Relaxed structures: Pnma PdGe(111) on P-3m1 Ta2C(0001)

2 cells of PdGe(111) on 11 of Ta2C(0001), with [10-1] along [5-4-10]; the film is strained by +1.3% and −4.0% in the plane and +1.6% along its normal. The learned potential PET-MAD placed the film on the substrate, for up to three pairs of terminations. DFT then relaxed up to 6 Å on each side of the interface, with the rest of the substrate held and the rest of the film rigid, and the same atoms of each slab alone.

The interface (33 C, 40 Ge, 40 Pd and 66 Ta atoms), relaxed in r2SCAN+rVV10:
179
Lattice="-1.5513 8.0609 0 -10.8592 -2.6869 0 0 0 40.32" pbc="T T F"
Ta -9.307 -1.787 6.71
Ta -10.858 0.9 6.71
Ta -7.755 0.9 6.71
Ta -4.653 0.9 6.71
Ta -1.55 0.9 6.71
Ta -9.307 3.587 6.71
Ta -6.204 3.587 6.71
Ta -3.101 3.587 6.71
Ta -7.755 6.274 6.71
Ta -4.653 6.274 6.71
Ta -1.55 6.274 6.71
C -10.855 -2.683 7.977
C -9.303 0.004 7.977
C -6.201 0.004 7.977
C -3.098 0.004 7.977
C -10.855 2.691 7.977
C -7.752 2.691 7.977
C -4.649 2.691 7.977
C -1.547 2.691 7.977
C -9.303 5.378 7.977
C -6.201 5.378 7.977
C -3.098 5.378 7.977
Ta -10.854 -0.892 9.222
Ta -7.752 -0.892 9.222
Ta -4.649 -0.892 9.222
Ta -9.303 1.795 9.222
Ta -6.2 1.795 9.222
Ta -3.098 1.795 9.222
Ta -10.854 4.482 9.222
Ta -7.752 4.482 9.222
Ta -4.649 4.482 9.222
Ta -1.546 4.482 9.222
Ta -3.098 7.169 9.222
Ta -9.308 -1.791 11.638
Ta -10.859 0.896 11.638
Ta -7.757 0.896 11.638
Ta -4.654 0.896 11.638
Ta -1.551 0.896 11.638
Ta -9.308 3.583 11.638
Ta -6.205 3.583 11.638
Ta -3.103 3.583 11.638
Ta -7.757 6.269 11.638
Ta -4.654 6.269 11.638
Ta -1.551 6.269 11.638
C -9.308 0 12.89
C -6.205 0 12.89
C -3.103 0 12.89
C 0 0 12.89
C -10.859 2.687 12.89
C -7.757 2.687 12.89
C -4.654 2.687 12.89
C -1.551 2.687 12.89
C -9.308 5.374 12.89
C -6.205 5.374 12.89
C -3.103 5.374 12.89
Ta -10.859 -0.896 14.142
Ta -7.757 -0.896 14.142
Ta -4.654 -0.896 14.142
Ta -9.308 1.791 14.142
Ta -6.205 1.791 14.142
Ta -3.103 1.791 14.142
Ta -10.859 4.478 14.142
Ta -7.757 4.478 14.142
Ta -4.654 4.478 14.142
Ta -1.551 4.478 14.142
Ta -3.103 7.165 14.142
Ta -9.307 -1.768 16.586
Ta -10.861 0.887 16.587
Ta -7.755 0.89 16.617
Ta -4.67 0.912 16.593
Ta -1.567 0.895 16.563
Ta -9.295 3.576 16.562
Ta -6.2 3.573 16.586
Ta -3.104 3.587 16.596
Ta -7.767 6.28 16.579
Ta -4.673 6.272 16.554
Ta -1.543 6.263 16.555
C -3.126 0.005 17.807
C -0.008 0.008 17.799
C -10.857 2.676 17.782
C -7.754 2.665 17.834
C -1.573 2.714 17.806
C -9.307 5.373 17.805
C -6.199 5.361 17.814
C -3.078 5.384 17.777
C -9.316 -0.01 17.869
C -6.224 0 17.864
C -4.658 2.695 17.863
Ta -4.668 -0.899 19.034
Ta -10.86 4.476 18.991
Ta -7.759 4.466 19.01
Ta -4.615 4.52 19.048
Ta -3.122 7.148 18.987
Ta -10.936 -0.865 19.058
Ta -7.768 -0.923 19.144
Ta -9.346 1.796 19.063
Ta -3.075 1.795 19.074
Ta -6.21 1.795 19.157
Ta -1.518 4.522 19.168
Ge -9.876 -2.074 21.079
Ge -7.709 0.782 21.229
Ge -5.92 3.825 21.159
Pd -1.691 0.483 21.302
Ge -4.36 0.715 21.25
Ge -10.868 3.13 21.3
Ge -7.827 5.908 21.275
Ge -2.719 5.905 21.307
Ge -2.034 2.964 21.383
Pd -8.326 3.137 21.378
Pd -10.382 0.677 21.482
Pd -5.262 6.32 21.452
Pd -8.183 -1.199 22.604
Pd -3.885 4.142 22.692
Pd -5.894 2.002 22.823
Pd -12.127 4.641 23.046
Ge -1.796 0.614 23.764
Ge -8.004 3.347 23.801
Pd -4.253 -0.063 23.907
Pd -10.397 2.562 23.861
Ge -9.785 0.171 24.021
Pd -1.51 3.094 24.09
Ge -5.213 5.654 24.107
Ge -6.821 0.156 24.219
Ge -2.238 5.427 24.228
Pd -7.761 5.807 24.347
Ge -3.962 2.393 24.516
Ge -10.192 5.116 24.52
Pd -10.807 -1.703 25.392
Pd -6.12 3.653 25.353
Pd -8.257 1.639 25.671
Pd -3.595 7.013 25.68
Ge -4.153 0.217 26.468
Ge -10.358 2.904 26.468
Pd -6.577 -0.526 26.699
Pd -1.923 4.848 26.699
Ge -1.292 2.5 26.84
Ge -7.498 5.187 26.84
Ge -9.214 -0.323 26.909
Ge -4.56 5.051 26.909
Pd -3.929 2.702 27.052
Pd -10.134 5.389 27.052
Ge -6.353 1.959 27.281
Ge -1.699 7.333 27.281
Pd -2.238 0.563 28.095
Pd -8.443 3.25 28.095
Pd -10.502 1.213 28.409
Pd -5.848 6.587 28.409
Ge -6.439 -0.22 29.221
Ge -1.785 5.154 29.221
Pd -8.869 -0.969 29.44
Pd -4.215 4.405 29.44
Ge -0.607 1.94 29.648
Ge -3.603 2.029 29.643
Ge -6.813 4.627 29.648
Ge -9.808 4.715 29.643
Pd -6.224 2.25 29.798
Pd -1.57 7.624 29.798
Ge -8.654 1.548 30.015
Ge -4 6.922 30.015
Pd -4.585 0.115 30.887
Pd -10.79 2.802 30.887
Pd -1.964 3.438 31.05
Pd -8.169 6.125 31.05
Ge -8.827 -0.663 31.972
Ge -4.173 4.711 31.972
Pd -0.399 1.361 32.118
Pd -6.604 4.048 32.118
Ge -5.973 1.668 32.398
Pd -8.548 1.814 32.443
Ge -12.178 4.355 32.398
Pd -3.894 7.187 32.443
Ge -2.889 1.509 32.477
Ge -9.095 4.196 32.477
Ge -10.953 1.058 32.902
Ge -6.299 6.431 32.902
Pd -6.805 -0.365 33.339
Pd -2.151 5.009 33.339
Pd -4.338 2.973 33.674
Pd -10.543 5.66 33.674

The strained slab of Pnma PdGe(111) alone (40 Ge and 40 Pd atoms), relaxed in r2SCAN+rVV10:
80
Lattice="-1.5513 8.0609 0 -10.8592 -2.6869 0 0 0 25.92" pbc="T T F"
Ge -10.624 -1.593 6.607
Ge -5.97 3.781 6.608
Ge -7.495 0.612 6.836
Ge -2.842 5.986 6.836
Pd -2.168 0.262 7.038
Ge -4.698 0.44 6.966
Pd -8.373 2.949 7.038
Ge -10.903 3.127 6.966
Pd -10.223 0.799 7.267
Ge -1.835 2.82 7.319
Ge -8.04 5.507 7.319
Pd -5.569 6.172 7.268
Pd -8.499 -1.307 8.148
Pd -3.845 4.067 8.148
Pd -5.916 2.072 8.509
Pd -12.121 4.759 8.509
Ge -1.861 0.657 9.394
Ge -8.066 3.344 9.394
Pd -4.298 -0.114 9.592
Pd -10.503 2.573 9.592
Ge -6.93 0.125 9.699
Ge -9.878 0.193 9.666
Ge -2.276 5.499 9.699
Ge -5.224 5.567 9.666
Pd -1.632 3.146 9.949
Pd -7.837 5.833 9.949
Ge -4.042 2.395 10.115
Ge -10.248 5.081 10.115
Pd -10.824 -1.722 11.001
Pd -6.17 3.652 11.001
Pd -8.268 1.61 11.267
Pd -3.614 6.984 11.267
Ge -4.181 0.217 12.086
Ge -10.386 2.904 12.086
Pd -6.605 -0.527 12.318
Pd -1.952 4.847 12.318
Ge -9.242 -0.323 12.528
Ge -1.321 2.5 12.459
Ge -4.588 5.051 12.528
Ge -7.526 5.187 12.459
Pd -3.957 2.702 12.671
Pd -10.163 5.389 12.671
Ge -6.382 1.959 12.9
Ge -1.728 7.333 12.9
Pd -2.266 0.562 13.713
Pd -8.472 3.249 13.713
Pd -10.53 1.213 14.028
Pd -5.876 6.587 14.028
Ge -6.467 -0.22 14.84
Ge -1.813 5.154 14.84
Pd -8.898 -0.969 15.059
Pd -4.244 4.405 15.059
Ge -0.635 1.94 15.266
Ge -3.631 2.028 15.262
Ge -6.841 4.627 15.266
Ge -9.836 4.715 15.262
Pd -6.252 2.25 15.417
Pd -1.598 7.624 15.417
Ge -8.682 1.548 15.633
Ge -4.028 6.922 15.633
Pd -4.613 0.115 16.506
Pd -10.819 2.802 16.506
Pd -1.992 3.438 16.668
Pd -8.197 6.125 16.668
Ge -8.855 -0.663 17.591
Ge -4.201 4.711 17.591
Pd -0.427 1.361 17.736
Pd -6.632 4.048 17.736
Ge -6.001 1.668 18.017
Ge -12.206 4.355 18.017
Ge -2.918 1.509 18.095
Pd -8.576 1.813 18.062
Ge -9.123 4.196 18.095
Pd -3.922 7.187 18.062
Ge -10.981 1.057 18.521
Ge -6.327 6.431 18.521
Pd -6.833 -0.365 18.958
Pd -2.179 5.008 18.958
Pd -4.367 2.973 19.293
Pd -10.572 5.66 19.293

The interface (33 C, 40 Ge, 40 Pd and 66 Ta atoms), relaxed in r2SCAN+rVV10:
179
Lattice="-1.5513 8.0609 0 -10.8592 -2.6869 0 0 0 40.32" pbc="T T F"
Ta -9.307 -1.787 6.845
Ta -10.858 0.9 6.845
Ta -7.755 0.9 6.845
Ta -4.653 0.9 6.845
Ta -1.55 0.9 6.845
Ta -9.307 3.587 6.845
Ta -6.204 3.587 6.845
Ta -3.101 3.587 6.845
Ta -7.755 6.274 6.845
Ta -4.653 6.274 6.845
Ta -1.55 6.274 6.845
C -10.855 -2.683 8.112
C -9.303 0.004 8.112
C -6.201 0.004 8.112
C -3.098 0.004 8.112
C -10.855 2.691 8.112
C -7.752 2.691 8.112
C -4.649 2.691 8.112
C -1.547 2.691 8.112
C -9.303 5.378 8.112
C -6.201 5.378 8.112
C -3.098 5.378 8.112
Ta -10.854 -0.892 9.357
Ta -7.752 -0.892 9.357
Ta -4.649 -0.892 9.357
Ta -9.303 1.795 9.357
Ta -6.2 1.795 9.357
Ta -3.098 1.795 9.357
Ta -10.854 4.482 9.357
Ta -7.752 4.482 9.357
Ta -4.649 4.482 9.357
Ta -1.546 4.482 9.357
Ta -3.098 7.169 9.357
Ta -9.308 -1.791 11.773
Ta -10.859 0.896 11.773
Ta -7.757 0.896 11.773
Ta -4.654 0.896 11.773
Ta -1.551 0.896 11.773
Ta -9.308 3.583 11.773
Ta -6.205 3.583 11.773
Ta -3.103 3.583 11.773
Ta -7.757 6.269 11.773
Ta -4.654 6.269 11.773
Ta -1.551 6.269 11.773
C -9.308 0 13.025
C -6.205 0 13.025
C -3.103 0 13.025
C 0 0 13.025
C -10.859 2.687 13.025
C -7.757 2.687 13.025
C -4.654 2.687 13.025
C -1.551 2.687 13.025
C -9.308 5.374 13.025
C -6.205 5.374 13.025
C -3.103 5.374 13.025
Ta -10.859 -0.896 14.277
Ta -7.757 -0.896 14.277
Ta -4.654 -0.896 14.277
Ta -9.308 1.791 14.277
Ta -6.205 1.791 14.277
Ta -3.103 1.791 14.277
Ta -10.859 4.478 14.277
Ta -7.757 4.478 14.277
Ta -4.654 4.478 14.277
Ta -1.551 4.478 14.277
Ta -3.103 7.165 14.277
Ta -9.298 -1.791 16.726
Ta -10.866 0.901 16.667
Ta -7.741 0.886 16.703
Ta -4.642 0.892 16.72
Ta -1.553 0.888 16.711
Ta -9.292 3.584 16.694
Ta -6.205 3.612 16.728
Ta -3.114 3.596 16.718
Ta -1.563 6.277 16.706
Ta -7.752 6.273 16.756
Ta -4.651 6.277 16.753
C -9.273 -0.001 17.917
C -10.856 2.678 17.89
C -1.564 2.69 17.921
C -10.848 -2.68 17.965
C -6.191 -0.002 17.96
C -3.091 -0.009 17.993
C -7.767 2.697 17.956
C -4.662 2.673 17.952
C -9.324 5.402 17.957
C -6.199 5.378 18.017
C -3.101 5.391 18.003
Ta -10.849 -0.824 19.122
Ta -9.345 1.758 19.147
Ta -6.224 1.792 19.139
Ta -10.803 4.417 19.141
Ta -3.096 1.786 19.2
Ta -4.631 4.445 19.231
Ta -7.807 4.521 19.217
Ta -1.521 4.481 19.172
Ta -7.737 -0.855 19.342
Ta -4.653 -0.887 19.255
Ta -3.077 7.205 19.289
Pd -9.956 -2.253 21.144
Ge -1.347 1.371 21.386
Pd -4.842 2.298 21.382
Ge -6.817 3.649 21.394
Ge -2.878 3.645 21.396
Ge -4.347 5.978 21.4
Ge -6.151 0.255 21.467
Ge -8.758 0.559 21.503
Pd -9.352 3.118 21.505
Ge -12.016 3.376 21.494
Pd -3.371 0.168 21.671
Pd -11.247 0.983 21.723
Pd -6.873 6.115 21.94
Ge -9.251 5.562 21.981
Pd -4.913 4.313 23.15
Pd -2.496 7.523 23.161
Pd -7.088 2.046 23.264
Pd -9.749 -0.935 23.353
Ge -9.232 3.388 24.022
Ge -3.04 0.781 24.083
Pd -11.741 2.796 24.241
Pd -5.447 -0.008 24.276
Ge -11.2 0.497 24.522
Ge -6.394 5.699 24.508
Ge -8.046 0.269 24.635
Ge -3.413 5.672 24.569
Pd -8.968 5.915 24.567
Pd -2.852 3.249 24.765
Ge -5.256 2.5 24.896
Ge -11.431 5.203 24.908
Pd -1.157 1.114 25.689
Pd -7.424 3.776 25.735
Pd -4.823 7.164 26.035
Pd -9.501 1.794 26.055
Ge -5.396 0.365 26.845
Ge -11.602 3.052 26.845
Pd -7.821 -0.379 27.076
Pd -3.167 4.995 27.076
Ge -2.536 2.648 27.217
Ge -8.741 5.335 27.217
Ge -10.457 -0.176 27.287
Ge -5.803 5.198 27.287
Pd -5.173 2.849 27.43
Pd -11.378 5.536 27.43
Ge -7.597 2.107 27.658
Ge -2.943 7.481 27.658
Pd -3.481 0.71 28.472
Pd -9.687 3.397 28.472
Pd -5.592 -1.335 28.746
Pd -0.938 4.039 28.746
Ge -7.72 -0.071 29.595
Ge -3.066 5.303 29.595
Pd -10.15 -0.802 29.787
Pd -5.496 4.572 29.787
Ge -4.868 2.197 30.005
Ge -11.073 4.884 30.005
Ge -1.883 2.1 30.059
Ge -8.088 4.787 30.059
Pd -1.295 -0.274 30.199
Pd -7.501 2.413 30.199
Ge -9.934 1.694 30.395
Ge -5.28 7.068 30.395
Pd -5.86 0.255 31.189
Pd -1.206 5.629 31.189
Pd -7.934 -1.795 31.464
Pd -3.281 3.579 31.464
Ge -10.03 -0.43 32.341
Ge -5.377 4.943 32.341
Pd -1.567 1.597 32.533
Pd -7.773 4.284 32.533
Pd -3.512 -0.574 32.773
Pd -9.717 2.113 32.773
Ge -4.282 1.76 32.904
Ge -6.891 2.044 32.877
Ge -10.488 4.447 32.904
Ge -2.237 7.418 32.877
Ge -5.906 -1.364 33.231
Ge -1.252 4.01 33.231
Pd -7.919 0.007 33.528
Pd -3.265 5.381 33.528

The strained slab of Pnma PdGe(111) alone (40 Ge and 40 Pd atoms), relaxed in r2SCAN+rVV10:
80
Lattice="-1.5513 8.0609 0 -10.8592 -2.6869 0 0 0 25.6" pbc="T T F"
Pd -5.131 2.515 6.483
Pd -11.336 5.202 6.483
Ge -0.951 1.187 6.827
Ge -7.156 3.874 6.827
Ge -6.042 0.428 7.173
Ge -8.699 0.762 7.165
Ge -1.388 5.802 7.173
Ge -4.045 6.136 7.165
Pd -3.36 0.381 7.321
Pd -9.565 3.068 7.321
Pd -11.409 0.874 7.544
Pd -6.755 6.248 7.544
Ge -2.996 2.944 7.626
Ge -9.201 5.631 7.626
Pd -9.692 -1.099 8.573
Pd -5.038 4.275 8.573
Pd -7.126 2.232 8.832
Pd -2.472 7.606 8.832
Ge -3.047 0.784 9.685
Ge -9.252 3.471 9.685
Pd -5.481 0.047 9.848
Pd -11.686 2.734 9.848
Ge -8.099 0.284 10.045
Ge -11.082 0.368 10.011
Ge -6.428 5.742 10.011
Ge -3.445 5.658 10.045
Pd -2.827 3.284 10.23
Pd -9.032 5.971 10.23
Ge -5.238 2.531 10.444
Ge -11.444 5.218 10.444
Pd -1.165 1.121 11.306
Pd -7.371 3.808 11.306
Pd -9.466 1.768 11.583
Pd -4.813 7.142 11.583
Ge -5.375 0.374 12.391
Ge -11.58 3.061 12.391
Pd -7.799 -0.37 12.622
Pd -3.145 5.004 12.622
Ge -10.436 -0.166 12.832
Ge -2.514 2.657 12.763
Ge -5.782 5.207 12.832
Ge -8.72 5.344 12.763
Pd -5.151 2.858 12.975
Pd -11.356 5.545 12.975
Ge -7.575 2.116 13.204
Ge -2.921 7.49 13.204
Pd -3.46 0.719 14.018
Pd -9.665 3.406 14.018
Pd -5.571 -1.325 14.292
Pd -0.917 4.049 14.292
Ge -7.698 -0.062 15.141
Ge -3.044 5.312 15.141
Pd -10.129 -0.793 15.332
Pd -5.475 4.581 15.332
Ge -1.861 2.109 15.605
Ge -4.846 2.206 15.55
Ge -8.067 4.796 15.605
Ge -11.052 4.893 15.55
Pd -1.274 -0.264 15.745
Pd -7.479 2.423 15.745
Ge -9.912 1.703 15.941
Ge -5.258 7.077 15.941
Pd -5.839 0.264 16.735
Pd -1.185 5.638 16.735
Pd -7.913 -1.786 17.01
Pd -3.259 3.588 17.01
Ge -10.009 -0.421 17.887
Ge -5.355 4.953 17.887
Pd -1.546 1.606 18.079
Pd -7.751 4.293 18.079
Pd -3.49 -0.565 18.319
Pd -9.696 2.122 18.319
Ge -4.261 1.769 18.45
Ge -6.869 2.053 18.422
Ge -10.466 4.456 18.45
Ge -2.215 7.427 18.422
Ge -5.884 -1.355 18.777
Ge -1.23 4.019 18.777
Pd -7.897 0.016 19.074
Pd -3.243 5.39 19.074

The interface (33 C, 40 Ge, 40 Pd and 66 Ta atoms), relaxed in r2SCAN+rVV10:
179
Lattice="-1.5513 8.0609 0 -10.8592 -2.6869 0 0 0 40.32" pbc="T T F"
Ta -9.307 -1.787 6.763
Ta -10.858 0.9 6.763
Ta -7.755 0.9 6.763
Ta -4.653 0.9 6.763
Ta -1.55 0.9 6.763
Ta -9.307 3.587 6.763
Ta -6.204 3.587 6.763
Ta -3.101 3.587 6.763
Ta -7.755 6.274 6.763
Ta -4.653 6.274 6.763
Ta -1.55 6.274 6.763
C -10.855 -2.683 8.029
C -9.303 0.004 8.029
C -6.201 0.004 8.029
C -3.098 0.004 8.029
C -10.855 2.691 8.029
C -7.752 2.691 8.029
C -4.649 2.691 8.029
C -1.547 2.691 8.029
C -9.303 5.378 8.029
C -6.201 5.378 8.029
C -3.098 5.378 8.029
Ta -10.854 -0.892 9.275
Ta -7.752 -0.892 9.275
Ta -4.649 -0.892 9.275
Ta -9.303 1.795 9.275
Ta -6.2 1.795 9.275
Ta -3.098 1.795 9.275
Ta -10.854 4.482 9.275
Ta -7.752 4.482 9.275
Ta -4.649 4.482 9.275
Ta -1.546 4.482 9.275
Ta -3.098 7.169 9.275
Ta -9.308 -1.791 11.69
Ta -10.859 0.896 11.69
Ta -7.757 0.896 11.69
Ta -4.654 0.896 11.69
Ta -1.551 0.896 11.69
Ta -9.308 3.583 11.69
Ta -6.205 3.583 11.69
Ta -3.103 3.583 11.69
Ta -7.757 6.269 11.69
Ta -4.654 6.269 11.69
Ta -1.551 6.269 11.69
C -9.308 0 12.943
C -6.205 0 12.943
C -3.103 0 12.943
C 0 0 12.943
C -10.859 2.687 12.943
C -7.757 2.687 12.943
C -4.654 2.687 12.943
C -1.551 2.687 12.943
C -9.308 5.374 12.943
C -6.205 5.374 12.943
C -3.103 5.374 12.943
Ta -10.859 -0.896 14.195
Ta -7.757 -0.896 14.195
Ta -4.654 -0.896 14.195
Ta -9.308 1.791 14.195
Ta -6.205 1.791 14.195
Ta -3.103 1.791 14.195
Ta -10.859 4.478 14.195
Ta -7.757 4.478 14.195
Ta -4.654 4.478 14.195
Ta -1.551 4.478 14.195
Ta -3.103 7.165 14.195
Ta -9.273 -1.824 16.639
Ta -10.876 0.9 16.609
Ta -7.75 0.888 16.608
Ta -4.647 0.943 16.635
Ta -1.563 0.919 16.597
Ta -4.665 6.269 16.639
Ta -1.544 6.261 16.637
Ta -9.326 3.578 16.664
Ta -6.212 3.605 16.657
Ta -3.125 3.602 16.678
Ta -7.761 6.268 16.658
C -9.289 -0.044 17.834
C -3.102 0.051 17.836
C -12.387 5.352 17.83
C -6.2 0.028 17.859
C -10.877 2.677 17.914
C -7.756 2.679 17.868
C -4.642 2.729 17.937
C -1.578 2.717 17.868
C -9.312 5.355 17.928
C -6.214 5.385 17.914
C -3.126 5.386 17.917
Ta -10.867 -0.921 18.968
Ta -9.298 1.72 19.042
Ta -3.099 7.213 19.024
Ta -4.63 -0.821 19.061
Ta -6.209 1.799 19.082
Ta -7.794 4.442 19.139
Ta -7.697 -0.904 19.164
Ta -3.067 1.805 19.247
Ta -10.876 4.476 19.25
Ta -1.581 4.484 19.157
Ta -4.688 4.486 19.266
Ge -9.51 -1.35 21.12
Pd -6.731 5.779 21.146
Pd -3.043 -0.397 21.242
Pd -11.28 0.371 21.224
Ge -7.542 1.072 21.322
Pd -9.572 2.672 21.324
Ge -2.35 6.507 21.446
Pd -4.9 1.734 21.508
Pd -2.972 4.05 21.736
Ge -5.474 3.99 22.041
Ge -2.217 1.679 22.143
Ge -8.454 4.49 22.282
Pd -11.052 4.679 22.391
Pd -7.442 -1.183 22.489
Ge -5.038 -0.448 22.787
Ge -11.521 2.196 22.787
Pd -9.315 0.781 23.384
Pd -4.593 5.949 23.416
Pd -1.087 0.047 23.68
Pd -7.139 2.778 23.677
Ge -5.059 1.54 24.474
Ge -11.334 4.203 24.717
Pd -2.621 2.209 24.775
Ge -3.207 4.56 24.837
Pd -8.881 4.954 24.767
Ge -10.834 -0.726 24.863
Ge -7.989 -0.702 24.908
Ge -6.217 4.691 24.985
Pd -5.329 -1.008 25.23
Pd -11.487 1.651 25.229
Ge -2.896 -0.318 25.328
Ge -9.041 2.415 25.345
Pd -6.934 1.183 26.205
Pd -2.35 6.519 26.229
Pd -9.481 -2.174 26.505
Pd -4.827 3.2 26.505
Ge -2.737 1.909 27.317
Ge -8.942 4.596 27.317
Pd -11.172 -0.034 27.548
Pd -6.518 5.34 27.548
Ge -5.597 -0.374 27.689
Ge -11.802 2.313 27.689
Ge -8.535 -0.237 27.759
Ge -3.881 5.137 27.759
Pd -2.96 -0.575 27.902
Pd -9.166 2.112 27.902
Ge -0.536 0.167 28.131
Ge -6.742 2.854 28.131
Pd -4.617 1.563 28.935
Pd -10.823 4.25 28.935
Pd -7.182 -1.766 29.221
Pd -2.528 3.607 29.221
Ge -11.263 -0.327 30.096
Ge -6.609 5.047 30.096
Pd -8.849 0.413 30.236
Pd -4.196 5.787 30.236
Ge -3.278 0.084 30.516
Ge -9.483 2.771 30.516
Pd -0.637 -0.144 30.617
Ge -6.23 0.159 30.553
Pd -6.843 2.542 30.617
Ge -1.576 5.533 30.553
Ge -9.065 -2.077 30.851
Ge -4.411 3.297 30.851
Pd -2.25 2.016 31.697
Pd -8.455 4.702 31.697
Pd -11.043 1.332 32.049
Pd -6.389 6.706 32.049
Ge -8.985 0.115 32.843
Ge -4.331 5.489 32.843
Pd -6.541 0.771 32.952
Pd -1.887 6.145 32.952
Pd -4.641 2.932 33.214
Pd -10.846 5.619 33.214
Ge -0.978 0.433 33.264
Ge -7.183 3.12 33.264
Ge -3.832 0.556 33.381
Ge -10.037 3.243 33.381
Ge -6.913 -1.614 33.589
Ge -2.259 3.76 33.589

The strained slab of Pnma PdGe(111) alone (40 Ge and 40 Pd atoms), relaxed in r2SCAN+rVV10:
80
Lattice="-1.5513 8.0609 0 -10.8592 -2.6869 0 0 0 25.92" pbc="T T F"
Pd -0.651 3.03 6.673
Pd -6.857 5.717 6.673
Pd -3.172 -0.403 6.982
Pd -9.377 2.284 6.982
Ge -7.282 1.033 7.375
Ge -2.628 6.407 7.375
Ge -10.099 -1.205 7.782
Ge -2.312 1.665 7.814
Ge -5.445 4.169 7.783
Ge -8.517 4.352 7.814
Pd -4.849 1.825 7.911
Pd -11.054 4.512 7.911
Pd -7.613 -1.355 8.176
Pd -2.959 4.019 8.176
Ge -5.189 -0.625 8.36
Ge -11.395 2.062 8.36
Pd -9.205 0.697 9.234
Pd -4.551 6.071 9.234
Pd -0.976 0.079 9.367
Pd -7.181 2.765 9.367
Ge -5.085 1.515 10.319
Ge -11.29 4.201 10.319
Pd -2.632 2.19 10.448
Pd -8.838 4.877 10.448
Ge -7.852 -0.803 10.65
Ge -10.858 -0.706 10.66
Ge -3.198 4.571 10.65
Ge -6.204 4.668 10.66
Pd -5.266 -1.023 10.857
Pd -11.471 1.664 10.857
Ge -2.838 -0.26 11.069
Ge -9.044 2.427 11.07
Pd -6.935 1.162 11.934
Pd -2.281 6.536 11.934
Pd -9.466 -2.177 12.207
Pd -4.812 3.196 12.207
Ge -2.722 1.906 13.019
Ge -8.927 4.593 13.019
Pd -11.157 -0.037 13.25
Pd -6.503 5.337 13.25
Ge -5.582 -0.377 13.391
Ge -11.788 2.31 13.391
Ge -8.52 -0.24 13.461
Ge -3.866 5.134 13.461
Pd -2.946 -0.578 13.604
Pd -9.151 2.109 13.604
Ge -0.521 0.164 13.832
Ge -6.727 2.851 13.832
Pd -4.603 1.56 14.636
Pd -10.808 4.247 14.636
Pd -7.167 -1.77 14.923
Pd -2.513 3.604 14.923
Ge -11.248 -0.33 15.798
Ge -6.594 5.044 15.798
Pd -8.835 0.41 15.938
Pd -4.181 5.784 15.938
Ge -3.263 0.081 16.217
Ge -9.468 2.768 16.217
Pd -0.623 -0.148 16.319
Ge -6.215 0.156 16.254
Pd -6.828 2.539 16.319
Ge -1.561 5.53 16.254
Ge -9.05 -2.08 16.552
Ge -4.396 3.294 16.552
Pd -2.235 2.012 17.398
Pd -8.441 4.699 17.398
Pd -11.028 1.329 17.751
Pd -6.375 6.703 17.751
Ge -8.97 0.112 18.545
Ge -4.316 5.486 18.545
Pd -6.526 0.768 18.654
Pd -1.872 6.142 18.654
Pd -4.626 2.929 18.916
Pd -10.831 5.616 18.916
Ge -0.963 0.43 18.966
Ge -7.169 3.117 18.966
Ge -3.817 0.553 19.083
Ge -10.022 3.24 19.083
Ge -6.898 -1.617 19.29
Ge -2.244 3.757 19.29
